Relaxed surfaces of Ag4ZnGa (Pnma)

Miller indices refer to the conventional cell with roughly a = 7.6 Å, b = 2.9 Å, c = 18.2 Å. A slab's termination, or an adsorbate's site, needn't be the most stable one. Unless it was free, the lattice is the bulk crystal's, which may come from another functional.

A (210) slab with CO added as an adsorbate (64 Ag, 1 C, 16 Ga, 1 O and 16 Zn atoms), relaxed in RPBE with the first 52 atoms held:
98
Lattice="9.8756 0 0 0 18.1407 0 0 0 22.7782" pbc="T T F"
Zn 0.709 1.124 6.129
Zn 5.646 7.947 6.129
Ga 5.485 12.482 6.101
Ga 0.547 14.729 6.101
Ag 3.487 1.203 6.357
Ag 8.736 3.103 6.422
Ag 3.799 5.967 6.422
Ag 8.425 7.868 6.357
Ag 8.51 12.735 6.393
Ag 3.572 14.476 6.393
Ag 3.916 10.164 6.544
Ag 8.854 17.047 6.544
Ga 4.881 3.453 6.639
Ga 9.818 5.618 6.639
Ag 6.501 1.016 6.71
Ag 1.563 8.055 6.71
Ag 1.57 12.242 6.679
Ag 6.507 14.969 6.679
Ag 1.876 3.624 6.756
Ag 6.814 5.446 6.756
Ag 6.871 10.301 6.846
Ag 1.934 16.91 6.846
Zn 9.615 10.22 6.964
Zn 4.677 16.991 6.964
Zn 8.74 1.079 8.317
Zn 3.803 7.991 8.317
Ga 3.698 12.448 8.414
Ga 8.635 14.763 8.414
Ag 1.74 1.179 8.745
Ag 6.847 3.159 8.714
Ag 1.91 5.912 8.714
Ag 6.677 7.892 8.745
Ag 1.964 10.152 8.778
Ag 6.73 12.703 8.811
Ag 1.792 14.508 8.811
Ag 6.902 17.059 8.778
Ag 4.706 1.047 9.086
Ag 0.036 3.621 9.146
Ag 4.974 5.449 9.146
Ag 9.644 8.023 9.086
Ag 9.686 12.243 9.129
Ag 4.748 14.968 9.129
Ag 5.098 10.297 9.338
Ag 0.161 16.914 9.338
Ga 3.02 3.437 9.393
Ga 7.957 5.633 9.393
Zn 7.876 10.204 9.572
Zn 2.938 17.007 9.572
Zn 6.937 1.133 10.706
Zn 2 7.937 10.706
Ga 1.918 12.507 10.885
Ga 6.856 14.704 10.885
Ag 9.709 1.231 10.937
Ag 4.771 7.843 10.93
Ag 5.134 3.176 11.136
Ag 0.192 5.894 11.126
Ag 4.89 12.705 11.103
Ag 9.834 14.517 11.12
Ag 0.202 10.121 11.239
Ag 5.175 17.086 11.188
Ag 2.986 1.088 11.491
Ag 8.09 3.632 11.468
Ag 3.154 5.436 11.465
Ag 7.925 8.03 11.518
Ag 3.206 10.252 11.498
Ag 8.137 16.963 11.521
Ag 7.977 12.201 11.614
Ag 3.024 14.99 11.561
Ga 1.256 3.38 11.826
Ga 6.196 5.692 11.818
Zn 1.141 17.08 11.944
Zn 6.087 10.15 11.959
Zn 0.291 7.908 13.238
Zn 5.211 1.163 13.298
Ag 7.949 1.245 13.424
Ag 3.013 7.831 13.418
Ga 0.151 12.58 13.513
Ag 3.065 12.715 13.523
Ag 8.011 14.532 13.512
Ag 3.369 3.166 13.578
Ag 8.316 5.902 13.568
Ag 3.385 17.163 13.557
Ag 1.027 1.103 13.721
Ag 5.935 7.913 13.702
Ag 8.261 10.039 13.689
Ga 4.962 14.736 13.651
Ag 6.021 12.24 13.812
Ag 6.305 3.677 13.869
Ag 1.37 5.405 13.865
Ag 1.481 10.279 13.875
Ag 1.163 15.091 13.859
Ag 6.396 16.952 13.919
Zn 4.235 10.195 14.104
Zn 9.163 17.031 14.138
Ga 9.343 3.422 14.156
Ga 4.381 5.636 14.167
C 8.27 10.005 15.858
O 8.291 9.949 17.003

A (210) slab with CO2H added as an adsorbate (64 Ag, 1 C, 16 Ga, 1 H, 2 O and 16 Zn atoms), relaxed in RPBE with the first 52 atoms held:
100
Lattice="9.8756 0 0 0 18.1407 0 0 0 22.7782" pbc="T T F"
Zn 0.709 1.124 6.129
Zn 5.646 7.947 6.129
Ga 5.485 12.482 6.101
Ga 0.547 14.729 6.101
Ag 3.487 1.203 6.357
Ag 8.736 3.103 6.422
Ag 3.799 5.967 6.422
Ag 8.425 7.868 6.357
Ag 8.51 12.735 6.393
Ag 3.572 14.476 6.393
Ag 3.916 10.164 6.544
Ag 8.854 17.047 6.544
Ga 4.881 3.453 6.639
Ga 9.818 5.618 6.639
Ag 6.501 1.016 6.71
Ag 1.563 8.055 6.71
Ag 1.57 12.242 6.679
Ag 6.507 14.969 6.679
Ag 1.876 3.624 6.756
Ag 6.814 5.446 6.756
Ag 6.871 10.301 6.846
Ag 1.934 16.91 6.846
Zn 9.615 10.22 6.964
Zn 4.677 16.991 6.964
Zn 8.74 1.079 8.317
Zn 3.803 7.991 8.317
Ga 3.698 12.448 8.414
Ga 8.635 14.763 8.414
Ag 1.74 1.179 8.745
Ag 6.847 3.159 8.714
Ag 1.91 5.912 8.714
Ag 6.677 7.892 8.745
Ag 1.964 10.152 8.778
Ag 6.73 12.703 8.811
Ag 1.792 14.508 8.811
Ag 6.902 17.059 8.778
Ag 4.706 1.047 9.086
Ag 0.036 3.621 9.146
Ag 4.974 5.449 9.146
Ag 9.644 8.023 9.086
Ag 9.686 12.243 9.129
Ag 4.748 14.968 9.129
Ag 5.098 10.297 9.338
Ag 0.161 16.914 9.338
Ga 3.02 3.437 9.393
Ga 7.957 5.633 9.393
Zn 7.876 10.204 9.572
Zn 2.938 17.007 9.572
Zn 6.937 1.133 10.706
Zn 2 7.937 10.706
Ga 1.918 12.507 10.885
Ga 6.856 14.704 10.885
Ag 9.709 1.225 10.94
Ag 4.784 7.848 10.965
Ag 5.13 3.175 11.145
Ag 0.195 5.899 11.137
Ag 4.869 12.707 11.081
Ag 9.836 14.515 11.126
Ag 0.266 10.127 11.163
Ag 5.174 17.083 11.192
Ag 3.146 5.431 11.444
Ag 2.979 1.073 11.484
Ag 8.09 3.624 11.471
Ag 7.913 7.996 11.5
Ag 7.946 12.231 11.545
Ag 8.136 16.96 11.525
Ag 3.012 14.996 11.56
Ag 3.274 10.263 11.685
Ga 1.253 3.375 11.82
Ga 6.185 5.68 11.848
Zn 6.039 10.108 12.049
Zn 1.129 17.066 11.951
Zn 5.205 1.149 13.301
Zn 0.25 7.914 13.292
Ag 7.945 1.237 13.419
Ag 2.998 7.845 13.382
Ag 8.35 10.119 13.503
Ag 3.032 12.715 13.503
Ag 8.002 14.539 13.507
Ag 3.35 3.128 13.576
Ag 8.354 5.841 13.567
Ga 0.062 12.546 13.593
Ag 3.369 17.156 13.563
Ag 1.028 1.076 13.73
Ag 6.053 7.76 13.745
Ga 4.932 14.744 13.651
Ag 6.034 12.262 13.752
Ag 6.286 3.665 13.872
Ag 1.387 5.399 13.868
Ag 1.416 10.273 13.902
Ag 1.139 15.057 13.856
Ag 6.389 16.947 13.923
Ga 9.37 3.386 14.169
Ga 4.306 5.603 14.161
Zn 9.158 17.021 14.155
Zn 4.082 10.315 14.466
O 5.939 8.744 16.095
C 5.125 9.679 16.122
O 4.885 10.317 17.305
H 5.444 9.881 17.989

A (210) slab with CO2H added as an adsorbate (64 Ag, 1 C, 16 Ga, 1 H, 2 O and 16 Zn atoms), relaxed in RPBE with the first 52 atoms held:
100
Lattice="9.8756 0 0 0 18.1407 0 0 0 22.7782" pbc="T T F"
Zn 0.709 1.124 6.129
Zn 5.646 7.947 6.129
Ga 5.485 12.482 6.101
Ga 0.547 14.729 6.101
Ag 3.487 1.203 6.357
Ag 8.736 3.103 6.422
Ag 3.799 5.967 6.422
Ag 8.425 7.868 6.357
Ag 8.51 12.735 6.393
Ag 3.572 14.476 6.393
Ag 3.916 10.164 6.544
Ag 8.854 17.047 6.544
Ga 4.881 3.453 6.639
Ga 9.818 5.618 6.639
Ag 6.501 1.016 6.71
Ag 1.563 8.055 6.71
Ag 1.57 12.242 6.679
Ag 6.507 14.969 6.679
Ag 1.876 3.624 6.756
Ag 6.814 5.446 6.756
Ag 6.871 10.301 6.846
Ag 1.934 16.91 6.846
Zn 9.615 10.22 6.964
Zn 4.677 16.991 6.964
Zn 8.74 1.079 8.317
Zn 3.803 7.991 8.317
Ga 3.698 12.448 8.414
Ga 8.635 14.763 8.414
Ag 1.74 1.179 8.745
Ag 6.847 3.159 8.714
Ag 1.91 5.912 8.714
Ag 6.677 7.892 8.745
Ag 1.964 10.152 8.778
Ag 6.73 12.703 8.811
Ag 1.792 14.508 8.811
Ag 6.902 17.059 8.778
Ag 4.706 1.047 9.086
Ag 0.036 3.621 9.146
Ag 4.974 5.449 9.146
Ag 9.644 8.023 9.086
Ag 9.686 12.243 9.129
Ag 4.748 14.968 9.129
Ag 5.098 10.297 9.338
Ag 0.161 16.914 9.338
Ga 3.02 3.437 9.393
Ga 7.957 5.633 9.393
Zn 7.876 10.204 9.572
Zn 2.938 17.007 9.572
Zn 6.937 1.133 10.706
Zn 2 7.937 10.706
Ga 1.918 12.507 10.885
Ga 6.856 14.704 10.885
Ag 4.772 7.844 10.942
Ag 9.746 1.222 10.994
Ag 5.133 3.167 11.138
Ag 0.194 5.872 11.147
Ag 4.898 12.7 11.125
Ag 9.795 14.495 11.066
Ag 0.239 10.13 11.194
Ag 5.191 17.091 11.172
Ag 8.084 3.634 11.441
Ag 2.956 1.08 11.517
Ag 3.147 5.443 11.465
Ag 7.918 8.001 11.478
Ag 3.2 10.252 11.526
Ag 3.008 14.984 11.547
Ag 7.948 12.213 11.561
Ag 8.186 16.96 11.623
Ga 6.195 5.693 11.813
Ga 1.264 3.358 11.891
Zn 6.063 10.148 11.952
Zn 1.103 17.095 12.043
Zn 5.168 1.163 13.315
Zn 0.276 7.923 13.284
Ag 7.912 1.236 13.361
Ag 3.015 7.838 13.418
Ag 3.06 12.675 13.505
Ag 7.958 14.473 13.511
Ag 3.401 17.09 13.525
Ag 3.438 3.252 13.575
Ag 8.283 5.971 13.58
Ag 8.31 10.052 13.564
Ga 4.999 14.661 13.592
Ag 5.975 8.008 13.732
Ga 9.872 12.451 13.659
Ag 1.084 14.933 13.738
Ag 1.153 1.303 13.864
Ag 6.336 3.681 13.876
Ag 1.358 5.417 13.87
Ag 1.454 10.258 13.931
Ag 6.073 12.151 13.863
Ag 6.346 16.944 13.905
Ga 9.247 3.497 14.141
Ga 4.45 5.7 14.167
Zn 4.217 10.196 14.159
Zn 9.027 16.867 14.344
C 0.839 0.394 15.847
O 0.046 17.586 16.101
O 1.506 0.917 16.9
H 1.23 0.419 17.706

A (210) slab with CO2H added as an adsorbate (64 Ag, 1 C, 16 Ga, 1 H, 2 O and 16 Zn atoms), relaxed in RPBE with the first 52 atoms held:
100
Lattice="9.8756 0 0 0 18.1407 0 0 0 22.7782" pbc="T T F"
Zn 0.709 1.124 6.129
Zn 5.646 7.947 6.129
Ga 5.485 12.482 6.101
Ga 0.547 14.729 6.101
Ag 3.487 1.203 6.357
Ag 8.736 3.103 6.422
Ag 3.799 5.967 6.422
Ag 8.425 7.868 6.357
Ag 8.51 12.735 6.393
Ag 3.572 14.476 6.393
Ag 3.916 10.164 6.544
Ag 8.854 17.047 6.544
Ga 4.881 3.453 6.639
Ga 9.818 5.618 6.639
Ag 6.501 1.016 6.71
Ag 1.563 8.055 6.71
Ag 1.57 12.242 6.679
Ag 6.507 14.969 6.679
Ag 1.876 3.624 6.756
Ag 6.814 5.446 6.756
Ag 6.871 10.301 6.846
Ag 1.934 16.91 6.846
Zn 9.615 10.22 6.964
Zn 4.677 16.991 6.964
Zn 8.74 1.079 8.317
Zn 3.803 7.991 8.317
Ga 3.698 12.448 8.414
Ga 8.635 14.763 8.414
Ag 1.74 1.179 8.745
Ag 6.847 3.159 8.714
Ag 1.91 5.912 8.714
Ag 6.677 7.892 8.745
Ag 1.964 10.152 8.778
Ag 6.73 12.703 8.811
Ag 1.792 14.508 8.811
Ag 6.902 17.059 8.778
Ag 4.706 1.047 9.086
Ag 0.036 3.621 9.146
Ag 4.974 5.449 9.146
Ag 9.644 8.023 9.086
Ag 9.686 12.243 9.129
Ag 4.748 14.968 9.129
Ag 5.098 10.297 9.338
Ag 0.161 16.914 9.338
Ga 3.02 3.437 9.393
Ga 7.957 5.633 9.393
Zn 7.876 10.204 9.572
Zn 2.938 17.007 9.572
Zn 6.937 1.133 10.706
Zn 2 7.937 10.706
Ga 1.918 12.507 10.885
Ga 6.856 14.704 10.885
Ag 9.718 1.233 10.914
Ag 4.765 7.836 10.938
Ag 5.127 3.178 11.143
Ag 0.204 5.882 11.123
Ag 4.899 12.696 11.122
Ag 9.84 14.517 11.124
Ag 0.235 10.121 11.188
Ag 5.17 17.094 11.184
Ag 2.955 1.124 11.489
Ag 8.081 3.638 11.481
Ag 3.126 5.406 11.466
Ag 7.922 7.973 11.498
Ag 3.2 10.253 11.521
Ag 8.139 16.967 11.524
Ag 7.972 12.233 11.568
Ag 3.027 14.986 11.569
Ga 6.17 5.692 11.846
Zn 6.083 10.141 11.948
Zn 1.139 17.077 11.952
Ga 1.063 3.358 12.103
Zn 5.219 1.167 13.254
Zn 0.257 7.915 13.291
Ag 7.98 1.29 13.409
Ag 3.004 7.832 13.413
Ag 3.061 12.697 13.512
Ag 8 14.532 13.512
Ag 3.388 17.162 13.543
Ag 3.365 3.18 13.58
Ag 8.322 5.856 13.563
Ag 8.318 10.073 13.552
Ga 0.061 12.528 13.633
Ga 5.003 14.705 13.618
Ag 1.026 1.08 13.744
Ag 5.965 7.973 13.717
Ag 6.074 12.18 13.836
Ag 1.133 15.05 13.841
Ag 6.308 3.667 13.893
Ag 1.35 5.422 13.882
Ag 1.45 10.268 13.912
Ag 6.398 16.967 13.898
Zn 4.23 10.189 14.125
Zn 9.161 17.046 14.14
Ga 4.396 5.659 14.167
Ga 9.252 3.424 14.544
C 9.447 3.285 16.629
O 0.343 2.528 17.192
O 8.616 4.133 17.323
H 8.792 3.978 18.279

A (210) slab (64 Ag, 16 Ga and 16 Zn atoms), relaxed in RPBE with the first 52 atoms held:
96
Lattice="9.8756 0 0 0 18.1407 0 0 0 22.7782" pbc="T T F"
Zn 0.709 1.124 6.129
Zn 5.646 7.947 6.129
Ga 5.485 12.482 6.101
Ga 0.547 14.729 6.101
Ag 3.487 1.203 6.357
Ag 8.736 3.103 6.422
Ag 3.799 5.967 6.422
Ag 8.425 7.868 6.357
Ag 8.51 12.735 6.393
Ag 3.572 14.476 6.393
Ag 3.916 10.164 6.544
Ag 8.854 17.047 6.544
Ga 4.881 3.453 6.639
Ga 9.818 5.618 6.639
Ag 6.501 1.016 6.71
Ag 1.563 8.055 6.71
Ag 1.57 12.242 6.679
Ag 6.507 14.969 6.679
Ag 1.876 3.624 6.756
Ag 6.814 5.446 6.756
Ag 6.871 10.301 6.846
Ag 1.934 16.91 6.846
Zn 9.615 10.22 6.964
Zn 4.677 16.991 6.964
Zn 8.74 1.079 8.317
Zn 3.803 7.991 8.317
Ga 3.698 12.448 8.414
Ga 8.635 14.763 8.414
Ag 1.74 1.179 8.745
Ag 6.847 3.159 8.714
Ag 1.91 5.912 8.714
Ag 6.677 7.892 8.745
Ag 1.964 10.152 8.778
Ag 6.73 12.703 8.811
Ag 1.792 14.508 8.811
Ag 6.902 17.059 8.778
Ag 4.706 1.047 9.086
Ag 0.036 3.621 9.146
Ag 4.974 5.449 9.146
Ag 9.644 8.023 9.086
Ag 9.686 12.243 9.129
Ag 4.748 14.968 9.129
Ag 5.098 10.297 9.338
Ag 0.161 16.914 9.338
Ga 3.02 3.437 9.393
Ga 7.957 5.633 9.393
Zn 7.876 10.204 9.572
Zn 2.938 17.007 9.572
Zn 6.937 1.133 10.706
Zn 2 7.937 10.706
Ga 1.918 12.507 10.885
Ga 6.856 14.704 10.885
Ag 9.711 1.228 10.938
Ag 4.773 7.845 10.942
Ag 5.132 3.172 11.137
Ag 0.194 5.9 11.138
Ag 4.901 12.694 11.124
Ag 9.838 14.516 11.122
Ag 0.235 10.123 11.188
Ag 5.173 17.088 11.187
Ag 2.985 1.08 11.496
Ag 8.091 3.633 11.467
Ag 3.154 5.439 11.467
Ag 7.92 7.993 11.497
Ag 3.2 10.252 11.523
Ag 8.137 16.96 11.52
Ag 7.967 12.232 11.565
Ag 3.03 14.979 11.565
Ga 1.256 3.38 11.828
Ga 6.193 5.694 11.83
Zn 1.144 17.065 11.95
Zn 6.078 10.148 11.953
Zn 5.201 1.154 13.307
Zn 0.262 7.919 13.305
Ag 7.944 1.238 13.42
Ag 3.007 7.835 13.421
Ag 3.061 12.692 13.515
Ag 7.999 14.52 13.513
Ag 3.371 3.174 13.577
Ag 8.309 5.9 13.577
Ag 8.316 10.078 13.557
Ga 0.055 12.521 13.632
Ga 4.994 14.69 13.629
Ag 3.382 17.136 13.556
Ag 1.025 1.097 13.717
Ag 5.96 7.986 13.724
Ag 6.072 12.174 13.843
Ag 1.134 15.037 13.839
Ag 6.305 3.666 13.865
Ag 1.368 5.407 13.865
Ag 1.449 10.27 13.909
Ag 6.389 16.942 13.909
Zn 4.225 10.193 14.135
Zn 9.164 17.02 14.127
Ga 9.342 3.417 14.155
Ga 4.407 5.658 14.153
